Relaxed structures from a DFT study of Ti on In's site at the intrinsic stacking fault on (111) in InSb (F-43m)

They can include metastable forms, forms that only their symmetry keeps from distorting, and reference structures, such as a clean host or a free molecule. Many lattices were held, and may come from another functional. Learned potentials proposed many of the starting structures, and made any amorphous part.

A periodic cell with the fault and a point defect at one site (59 In, 60 Sb and 1 Ti atoms, charge +1), relaxed in r2SCAN:
120
Lattice="13.928 -8.0413 0 0 16.0826 0 0 0 18.9736" pbc="T T T"
In 6.963 -4.019 0.001
In 11.608 -4.02 0.001
In 11.606 4.021 0.001
In 0 8.041 0.001
In 9.285 8.041 0.001
In 2.322 12.064 0.001
Sb 6.964 -4.016 2.842
Sb 11.609 -4.023 2.842
Sb 0.003 0.003 2.821
Sb 4.642 0.001 2.829
Sb 9.28 0.002 2.82
Sb 2.321 4.02 2.829
Sb 6.962 4.02 2.828
Sb 11.602 4.018 2.842
Sb 0.003 8.04 2.842
Sb 4.642 8.037 2.821
Sb 9.281 8.04 2.842
Sb 2.32 12.066 2.842
In 9.285 -5.361 3.779
In 2.321 -1.332 3.779
In 6.963 -1.331 3.779
In 11.602 -1.338 3.766
In 0.007 2.677 3.779
In 4.642 2.681 3.762
In 9.278 2.676 3.778
In 2.328 6.697 3.779
In 6.956 6.697 3.778
In 11.61 6.704 3.766
In -0.001 10.722 3.779
In 4.642 10.717 3.766
Sb 9.283 -5.361 6.625
Sb 2.32 -1.339 6.629
Sb 6.962 -1.339 6.63
Sb 11.601 -1.338 6.612
Sb 0 2.679 6.629
Sb 4.641 2.68 6.608
Sb 9.282 2.68 6.629
Sb 13.926 2.68 6.625
Sb 2.321 6.7 6.63
Sb 6.961 6.699 6.629
Sb 11.61 6.704 6.612
Sb 4.641 10.716 6.612
In 9.287 -2.68 7.566
In 13.921 -2.677 7.559
In 2.328 1.345 7.575
In 6.956 1.344 7.575
In 11.605 1.338 7.566
In 4.641 5.352 7.575
In 9.291 5.365 7.558
In 13.925 5.361 7.566
In 2.322 9.383 7.566
In 6.961 9.382 7.566
In 11.605 9.38 7.566
In 4.641 13.396 7.559
Sb 11.62 -6.699 10.422
Sb 9.275 -2.67 10.421
Sb 13.92 -2.676 10.413
Sb 11.592 1.341 10.421
Sb 9.292 5.365 10.412
Sb 2.324 9.368 10.422
Sb 6.957 9.369 10.422
Sb 0.008 13.414 10.421
Sb 4.642 13.394 10.413
Sb 2.415 1.395 10.465
Sb 6.867 1.396 10.465
Sb 4.643 5.249 10.465
In 9.284 -5.361 11.383
In 2.338 -1.345 11.389
In 6.946 -1.344 11.388
In 11.599 -1.338 11.387
In 0.003 2.698 11.389
Ti 4.641 2.679 11.358
In 9.281 2.697 11.388
In 13.926 2.681 11.383
In 2.309 6.688 11.388
In 6.976 6.689 11.389
In 11.612 6.705 11.387
In 4.64 10.714 11.387
Sb 4.643 2.681 14.071
Sb 9.284 -5.36 14.233
Sb 13.924 -5.36 14.235
Sb 6.964 -1.345 14.235
Sb 11.609 -1.341 14.236
Sb 9.289 2.683 14.234
Sb 2.317 6.705 14.235
Sb 6.967 6.704 14.235
Sb 11.604 6.7 14.236
Sb -0.001 10.722 14.233
Sb 4.643 10.726 14.236
Sb 2.32 14.739 14.235
In 4.642 -2.679 15.187
In 9.294 -2.682 15.186
In 2.319 1.34 15.162
In 6.968 1.338 15.161
In 11.611 1.335 15.187
In 0 5.36 15.187
In 4.642 5.366 15.161
In 9.286 5.362 15.187
In 13.92 5.358 15.187
In 2.324 9.39 15.187
In 6.961 9.389 15.187
In 11.6 9.377 15.187
Sb 11.605 -6.699 18.027
Sb 9.284 -2.683 18.026
Sb 13.925 -2.679 18.027
Sb 2.334 1.348 18.005
Sb 6.951 1.348 18.004
Sb 11.608 1.342 18.027
Sb 4.642 5.347 18.004
Sb 9.288 5.363 18.027
Sb 2.318 9.383 18.027
Sb 6.966 9.382 18.027
Sb 0 13.4 18.027
Sb 4.642 13.4 18.027
In 0.005 0.003 18.951
In 4.643 -0.003 18.963
In 9.28 0.003 18.95
In 2.319 4.023 18.963
In 6.967 4.023 18.962
In 4.642 8.037 18.951

A periodic cell with the fault and a point defect at one site (59 In, 60 Sb and 1 Ti atoms, charge +1), relaxed in r2SCAN:
120
Lattice="13.928 -8.0413 0 0 16.0826 0 0 0 18.9736" pbc="T T T"
In 11.617 -4.027 0.002
In 6.952 4.014 0.001
In 2.321 12.075 0.002
Sb 6.969 -4.023 2.827
Sb 4.647 -0.004 2.83
Sb 9.289 -0.003 2.826
Sb 2.32 4.027 2.83
Sb 11.601 4.018 2.826
Sb -0.001 8.047 2.826
Sb 4.641 8.047 2.826
Sb 9.279 8.038 2.826
Sb 13.921 8.037 2.83
Sb 11.615 -4.026 2.852
Sb 6.954 4.015 2.851
Sb 2.321 12.072 2.852
In 2.321 -1.322 3.778
In 6.971 -1.344 3.763
In 11.613 -1.337 3.773
In 0.016 2.671 3.777
In 4.626 2.671 3.777
In 9.284 2.674 3.772
In 13.922 2.685 3.773
In 2.321 6.71 3.763
In 6.957 6.704 3.772
In 11.597 6.697 3.763
In 4.648 10.726 3.772
In 9.287 10.715 3.773
Sb 9.3 -5.365 6.618
Sb 6.97 -1.343 6.606
Sb 11.619 -1.35 6.618
Sb 9.271 2.676 6.617
Sb 2.321 6.708 6.606
Sb 6.953 6.691 6.617
Sb 11.6 6.698 6.606
Sb 0.004 10.736 6.618
Sb 4.64 10.737 6.617
Sb 2.321 -1.219 6.662
Sb 0.105 2.618 6.662
Sb 4.539 2.621 6.662
In 4.652 -2.664 7.58
In 9.292 -2.683 7.576
Ti 2.323 1.341 7.583
In 6.955 1.324 7.58
In 11.606 1.341 7.581
In 0.019 5.36 7.58
In 4.624 5.362 7.58
In 9.279 5.357 7.576
In 13.918 5.376 7.58
In 2.323 9.389 7.576
In 6.964 9.382 7.58
In 11.616 9.365 7.581
Sb 2.321 1.34 10.288
Sb 4.646 -2.682 10.427
Sb 9.281 -2.679 10.425
Sb 6.967 1.338 10.427
Sb 11.606 1.34 10.43
Sb 0 5.365 10.427
Sb 4.642 5.366 10.426
Sb 9.287 5.363 10.425
Sb 13.923 5.36 10.427
Sb 2.32 9.378 10.425
Sb 6.963 9.383 10.429
Sb 11.603 9.378 10.428
In 9.282 -5.355 11.383
In 13.918 -5.355 11.367
In 6.963 -1.34 11.388
In 11.597 -1.341 11.383
In 4.651 2.686 11.367
In 9.288 2.687 11.383
In 2.32 6.701 11.388
In 6.97 6.702 11.383
In 11.603 6.7 11.388
In 0.003 10.717 11.382
In 4.636 10.715 11.382
In 2.32 14.731 11.367
Sb 9.287 -5.361 14.234
Sb 2.321 -1.33 14.22
Sb 6.971 -1.345 14.24
Sb 11.609 -1.341 14.234
Sb 0.007 2.676 14.22
Sb 4.635 2.677 14.22
Sb 9.282 2.68 14.234
Sb 2.32 6.71 14.24
Sb 6.961 6.7 14.234
Sb 11.599 6.698 14.24
Sb 0 10.725 14.233
Sb 4.643 10.726 14.233
In 11.608 -6.703 15.173
In 4.643 -2.676 15.173
In 9.295 -2.684 15.187
In 2.322 1.341 15.181
In 6.962 1.337 15.173
In 11.606 1.341 15.175
In 0.004 5.36 15.174
In 4.638 5.362 15.173
In 9.277 5.357 15.187
In 2.322 9.393 15.187
In 6.964 9.382 15.175
In -0.001 13.405 15.173
Sb 11.606 -6.701 18.019
Sb 4.642 -2.68 18.019
Sb 9.293 -2.685 18.031
Sb 2.321 1.34 18.021
Sb 6.963 1.34 18.018
Sb 11.606 1.34 18.016
Sb -0.001 5.361 18.019
Sb 4.641 5.361 18.018
Sb 9.276 5.356 18.031
Sb 2.32 9.391 18.03
Sb 6.963 9.382 18.016
Sb -0.001 13.403 18.019
In 6.966 -4.022 18.958
In 0 0 18.958
In 4.642 0 18.957
In 9.287 -0.001 18.958
In 2.321 4.021 18.957
In 11.604 4.02 18.958
In -0.001 8.044 18.958
In 4.642 8.044 18.958
In 9.282 8.041 18.958

A periodic cell with the fault and a point defect at one site (59 In, 60 Sb and 1 Ti atoms, charge +1), relaxed in r2SCAN:
120
Lattice="13.928 -8.0413 0 0 16.0826 0 0 0 18.9736" pbc="T T T"
In 6.966 -4.021 0.002
In 11.598 -4.016 0.005
In 9.286 -0.001 0.002
In 6.971 4.026 0.005
In 11.604 4.021 0.002
In -0.001 8.044 0.002
In 4.641 8.044 0.002
In 9.283 8.04 0.002
In 2.32 12.054 0.005
Sb 11.601 -4.018 2.84
Sb 0.013 0.009 2.81
Sb 4.626 0.009 2.81
Sb 9.281 0.003 2.84
Sb 13.924 -0.003 2.84
Sb 2.319 4.003 2.81
Sb 6.966 4.023 2.84
Sb 11.609 4.021 2.84
Sb 4.643 8.038 2.84
Sb 9.285 8.045 2.84
Sb 2.32 12.058 2.84
Sb 6.959 12.062 2.84
In 9.283 -5.359 3.785
In 13.924 -5.359 3.771
In 6.953 -1.335 3.766
In 11.603 -1.34 3.785
In 4.644 2.683 3.77
In 9.285 2.682 3.785
In 2.32 6.691 3.765
In 6.965 6.702 3.785
In 11.614 6.707 3.765
In 0 10.72 3.785
In 4.64 10.72 3.785
In 2.32 14.74 3.771
Sb 2.319 -1.338 6.614
Sb 6.956 -1.337 6.614
Sb 11.607 -1.34 6.628
Sb 0 2.679 6.614
Sb 4.639 2.68 6.613
Sb 9.282 2.679 6.628
Sb 13.925 2.682 6.628
Sb 2.319 6.695 6.613
Sb 6.96 6.701 6.628
Sb 11.611 6.705 6.613
Sb 4.642 10.724 6.628
Sb 9.284 10.72 6.628
In 11.611 -6.699 7.572
In 4.636 -2.675 7.572
In 9.281 -2.678 7.56
In 2.321 1.341 7.558
In 6.956 1.342 7.571
In 11.604 1.341 7.573
In 0 5.354 7.571
In 4.639 5.355 7.571
In 9.288 5.364 7.56
In 2.32 9.378 7.56
In 6.963 9.381 7.573
In 0.003 13.406 7.571
Sb 11.607 -6.7 10.435
Sb 4.64 -2.68 10.435
Sb 9.281 -2.679 10.417
Sb 13.926 -2.682 10.435
Sb 2.319 1.34 10.415
Sb 6.961 1.342 10.435
Sb 11.606 1.34 10.429
Sb 4.641 5.36 10.435
Sb 9.286 5.362 10.416
Sb 2.319 9.379 10.416
Sb 6.963 9.383 10.429
Sb 0 13.404 10.435
In 9.283 -5.357 11.372
In 2.319 -1.333 11.381
In 6.964 -1.341 11.371
In 11.599 -1.342 11.371
In 0.005 2.677 11.381
In 4.633 2.677 11.381
In 9.285 2.684 11.371
In 2.319 6.703 11.372
In 6.966 6.701 11.371
In 11.602 6.699 11.372
In 0.001 10.719 11.371
In 4.636 10.717 11.371
Sb 9.295 -5.36 14.227
Sb 6.966 -1.343 14.224
Sb 11.611 -1.349 14.227
Sb 9.273 2.682 14.226
Sb 2.319 6.705 14.224
Sb 6.957 6.692 14.226
Sb 11.602 6.7 14.225
Sb 0.005 10.731 14.227
Sb 4.636 10.731 14.227
Sb 2.32 -1.238 14.273
Sb 0.089 2.628 14.273
Sb 4.556 2.63 14.273
Ti 2.323 1.341 15.136
In 4.652 -2.673 15.191
In 9.289 -2.682 15.189
In 6.964 1.326 15.191
In 11.604 1.341 15.184
In 0.009 5.365 15.19
In 4.63 5.368 15.19
In 9.28 5.36 15.189
In 13.916 5.367 15.191
In 2.32 9.386 15.189
In 6.962 9.382 15.184
In 11.605 9.369 15.191
Sb 2.322 1.341 17.856
Sb 11.605 -6.693 18.027
Sb 9.281 -2.678 18.027
Sb 13.918 -2.683 18.026
Sb 6.964 1.349 18.027
Sb 11.605 1.341 18.025
Sb 4.649 5.359 18.026
Sb 9.288 5.364 18.026
Sb 2.32 9.378 18.027
Sb 6.963 9.381 18.025
Sb 0.005 13.398 18.027
Sb 4.635 13.396 18.027
In 0.002 0.003 18.941
In 4.643 0 18.941
In 2.32 4.022 18.941

A periodic cell with the fault and a point defect at one site (59 In, 60 Sb and 1 Ti atoms, charge +1), relaxed in r2SCAN:
120
Lattice="13.928 -8.0413 0 0 16.0826 0 0 0 18.9736" pbc="T T T"
Sb 6.961 -4.007 2.829
Sb 11.62 -4.023 2.829
Sb 9.29 -0.002 2.822
Sb 11.593 4.017 2.829
Sb 0.01 8.032 2.829
Sb 4.643 8.046 2.822
Sb 9.276 8.032 2.829
Sb 13.923 8.038 2.822
Sb 2.325 12.075 2.829
Sb 4.642 0.117 2.873
Sb 2.422 3.962 2.874
Sb 6.862 3.962 2.875
In 9.286 -5.36 3.787
In 2.313 -1.327 3.787
In 6.972 -1.327 3.787
In 11.613 -1.343 3.783
In 0.007 2.666 3.787
Ti 4.642 2.679 3.774
In 9.278 2.667 3.787
In 2.337 6.701 3.787
In 6.949 6.702 3.788
In 11.6 6.697 3.783
In 0 10.722 3.787
In 4.643 10.728 3.783
Sb 4.644 2.681 6.485
Sb 9.286 -5.36 6.627
Sb 2.326 -1.344 6.625
Sb 6.959 -1.344 6.624
Sb 11.605 -1.338 6.622
Sb -0.001 2.687 6.625
Sb 9.287 2.688 6.624
Sb 2.315 6.7 6.625
Sb 6.971 6.699 6.625
Sb 11.61 6.703 6.621
Sb 0.001 10.722 6.627
Sb 4.644 10.72 6.621
In 9.291 -2.678 7.578
In 13.922 -2.677 7.579
In 2.317 1.338 7.558
In 6.971 1.337 7.558
In 11.608 1.338 7.579
In 4.643 5.368 7.557
In 9.293 5.366 7.579
In 13.925 5.362 7.578
In 2.326 9.386 7.579
In 6.962 9.385 7.578
In 11.606 9.378 7.579
In 4.643 13.396 7.579
Sb 11.608 -6.703 10.43
Sb 9.284 -2.678 10.43
Sb 13.923 -2.678 10.428
Sb 2.328 1.344 10.411
Sb 6.955 1.345 10.41
Sb 11.604 1.338 10.43
Sb 4.642 5.351 10.41
Sb 9.288 5.363 10.428
Sb 2.322 9.38 10.43
Sb 6.961 9.381 10.43
Sb -0.001 13.405 10.43
Sb 4.642 13.398 10.427
In 9.285 -5.362 11.375
In 2.325 -1.34 11.371
In 6.959 -1.339 11.371
In 11.605 -1.341 11.387
In 0.001 2.684 11.371
In 4.641 2.68 11.379
In 9.282 2.682 11.371
In 2.32 6.696 11.371
In 6.964 6.698 11.371
In 11.604 6.7 11.387
In -0.001 10.722 11.375
In 4.64 10.721 11.387
Sb 9.285 -5.36 14.228
Sb 2.318 -1.339 14.227
Sb 6.967 -1.339 14.227
Sb 11.617 -1.345 14.242
Sb -0.001 2.678 14.227
Sb 4.643 2.681 14.231
Sb 9.286 2.678 14.227
Sb 2.323 6.704 14.227
Sb 6.962 6.703 14.227
Sb 11.598 6.696 14.243
Sb 0 10.722 14.228
Sb 4.643 10.733 14.242
In 4.643 -2.664 15.185
In 9.29 -2.681 15.172
In 2.322 1.341 15.169
In 6.965 1.34 15.169
In 11.609 1.34 15.172
In 0.014 5.353 15.185
In 4.643 5.362 15.169
In 9.273 5.354 15.185
In 13.926 5.359 15.172
In 2.323 9.386 15.171
In 6.964 9.385 15.171
In 11.603 9.381 15.172
Sb 4.643 -2.674 18.037
Sb 9.29 -2.682 18.016
Sb 2.314 1.336 18.018
Sb 6.969 1.336 18.018
Sb 11.61 1.337 18.016
Sb 0.006 5.358 18.037
Sb 4.642 5.368 18.018
Sb 9.278 5.357 18.037
Sb 13.923 5.359 18.016
Sb 2.322 9.387 18.016
Sb 6.963 9.386 18.016
Sb 11.602 9.379 18.016
In 6.97 -4.017 18.961
In 11.608 -4.027 18.961
In 4.642 0.017 18.963
In 9.293 -0.004 18.956
In 2.336 4.012 18.963
In 6.948 4.012 18.963
In 11.606 4.015 18.961
In 0.006 8.045 18.961
In 9.279 8.044 18.961
In 13.919 8.037 18.955
In 4.642 8.05 18.955
In 2.316 12.066 18.961

A periodic cell with the fault and a point defect at one site (59 In, 60 Sb and 1 Ti atoms, charge +1), relaxed in r2SCAN:
120
Lattice="13.928 -8.0413 0 0 16.0826 0 0 0 18.9736" pbc="T T T"
In 6.969 -4.023 -0.001
In 11.619 -4.017 0.003
In 4.637 -0.014 0.004
In 9.284 0 0.001
In 2.306 4.024 0.004
In 6.956 4.017 0
In 11.595 4.031 0.003
In -0.001 8.048 -0.001
In 4.641 8.041 0.001
In 9.288 8.027 0.003
In 2.33 12.072 0.004
Sb 0 0 2.69
Sb 6.96 -4.019 2.835
Sb 11.599 -4.022 2.837
Sb 4.644 0.007 2.838
Sb 9.285 0 2.837
Sb 2.327 4.019 2.838
Sb 6.966 4.023 2.836
Sb 11.611 4.016 2.837
Sb -0.001 8.038 2.835
Sb 4.642 8.042 2.837
Sb 9.283 8.048 2.837
Sb 2.315 12.057 2.837
In 9.278 -5.357 3.786
In 2.325 -1.343 3.76
In 6.966 -1.342 3.786
In 11.607 -1.337 3.786
In -0.001 2.685 3.76
In 4.649 2.685 3.787
In 9.282 2.68 3.786
In 2.32 6.705 3.786
In 6.961 6.699 3.786
In 11.602 6.699 3.76
In -0.001 10.714 3.786
In 4.645 10.721 3.786
Sb 9.281 -5.359 6.624
Sb 2.308 -1.333 6.604
Sb 6.963 -1.338 6.626
Sb 11.603 -1.341 6.626
Sb -0.001 2.666 6.604
Sb 4.645 2.682 6.625
Sb 9.286 2.679 6.626
Sb 2.323 6.7 6.626
Sb 6.962 6.704 6.626
Sb 11.618 6.708 6.604
Sb -0.001 10.718 6.624
Sb 4.64 10.72 6.626
In 11.602 -6.699 7.566
In 4.637 -2.677 7.557
In 9.284 -2.682 7.577
In 2.324 1.343 7.566
In 6.962 1.342 7.578
In 11.608 1.341 7.577
In -0.001 5.356 7.557
In 4.643 5.359 7.578
In 9.289 5.364 7.557
In 2.319 9.382 7.577
In 6.965 9.383 7.577
In -0.001 13.398 7.566
Sb 11.606 -6.702 10.42
Sb 4.639 -2.679 10.415
Sb 9.283 -2.685 10.432
Sb 2.319 1.339 10.421
Sb 6.959 1.343 10.432
Sb 11.61 1.342 10.432
Sb -0.001 5.358 10.414
Sb 4.642 5.356 10.432
Sb 9.286 5.362 10.414
Sb 13.926 5.362 10.42
Sb 2.316 9.383 10.432
Sb 6.966 9.384 10.432
In 9.291 -5.366 11.387
In 13.926 -5.363 11.368
In 6.96 -1.34 11.369
In 11.606 -1.342 11.369
In 4.633 2.675 11.388
In 9.284 2.681 11.369
In 13.926 2.689 11.387
In 2.319 6.699 11.369
In 6.964 6.701 11.369
In 11.606 6.701 11.368
In 4.64 10.723 11.369
In 2.318 14.743 11.368
Sb 2.326 -1.343 14.23
Sb 6.966 -1.346 14.226
Sb 11.609 -1.334 14.225
Sb -0.001 2.688 14.23
Sb 9.277 2.68 14.225
Sb 2.317 6.707 14.225
Sb 6.959 6.696 14.225
Sb 11.599 6.697 14.229
Sb 4.648 10.722 14.225
Sb 9.292 -5.365 14.25
Sb 4.633 2.676 14.251
Sb -0.001 10.73 14.25
In 11.621 -6.71 15.177
In 4.648 -2.684 15.169
In 9.293 -2.676 15.172
In 2.305 1.332 15.179
In 6.963 1.332 15.172
In 11.599 1.346 15.172
In -0.001 5.369 15.17
In 4.634 5.365 15.172
In 9.277 5.357 15.17
In 2.328 9.387 15.171
In 6.964 9.374 15.172
In -0.001 13.42 15.178
Sb 4.646 -2.683 18.012
Sb 9.293 -2.689 18.016
Sb 6.95 1.337 18.016
Sb 11.609 1.352 18.016
Sb -0.001 5.366 18.012
Sb 4.632 5.352 18.016
Sb 9.279 5.358 18.012
Sb 2.317 9.393 18.016
Sb 6.975 9.379 18.017
Sb 11.701 -6.757 18.064
Sb 2.223 1.284 18.067
Sb -0.001 13.512 18.064
Ti 13.925 8.04 18.948
